Relaxed point defects in Bi2MgHfO6 (R3)

Each is one defect in a periodic cell, named by the atoms that it adds and removes. Nearby atoms may have rearranged, and its site needn't be the most stable one. Unless it was free, the lattice is the bulk crystal's, which may come from another functional.

One O vacancy (Bi14Hf7Mg7O41), relaxed in r2SCAN:
69
Lattice="2.8616 8.2608 -4.7791 -5.7232 6.6086 4.7791 8.5849 1.6522 4.7791" pbc="T T T"
O 1.331 8.698 -3.158
O 3.999 9.344 -3.108
Mg 2.89 8.103 -1.789
O 1.784 2.822 -0.759
O 1.53 7.007 -0.787
O 4.607 7.737 -0.764
O 8.125 10.069 -0.772
O -1.293 11.892 -0.765
Bi 2.861 4.989 0.04
Bi 0.004 9.916 -0.013
Bi 5.684 9.925 -0.011
Hf 2.81 1.682 0.734
Hf 0 6.595 0.735
Hf 5.742 6.618 0.717
Hf -2.867 11.547 0.702
Hf 8.561 11.565 0.705
Hf 2.885 11.716 0.769
O 3.265 3.422 1.647
O 7.06 5.39 1.635
O 1.426 5.53 1.624
O -1.745 6.108 1.646
O 0.4 8.371 1.632
O 6.123 8.373 1.639
O -1.531 10.34 1.622
O 4.11 10.281 1.566
O 1.167 11.031 1.603
O 6.824 11.036 1.615
O -2.43 13.31 1.575
O 4.057 6.065 1.655
O 3.315 13.368 1.712
Bi 5.704 3.337 2.414
Bi 2.847 8.216 2.415
Bi -2.882 8.266 2.414
Bi 8.544 8.285 2.426
Bi 0.027 13.206 2.421
Bi 5.772 13.24 2.4
Bi -0.169 3.039 2.549
Mg 2.811 4.942 3.12
Mg -2.847 4.976 3.128
Mg 8.582 4.978 3.12
Mg 0.01 9.914 3.088
Mg 5.702 9.913 3.095
Mg 2.873 14.905 3.096
O 7.248 3.685 4.015
O 4.616 4.471 4.04
O 2.416 6.739 4.047
O -3.358 6.768 4.015
O 8.121 6.778 4.011
O -1.319 8.61 4.024
O 4.408 8.609 4.02
O 1.781 9.405 4.01
O 7.495 9.444 4.015
O -0.401 11.702 4.008
O 5.235 11.719 3.991
O 1.552 13.614 4.012
O 4.691 14.426 4.002
O 1.53 3.63 4.079
O -1.106 4.563 4.142
Bi -0.062 6.7 4.738
Bi 5.705 6.621 4.794
Bi 2.853 11.566 4.778
Hf 2.845 8.267 5.495
O -1.555 7.046 6.382
O 4.167 7.042 6.435
O 1.114 7.796 6.417
O 3.286 10.027 6.408
O 3.995 12.7 6.395
O 6.079 5.047 6.453
Bi 2.839 8.251 9.489
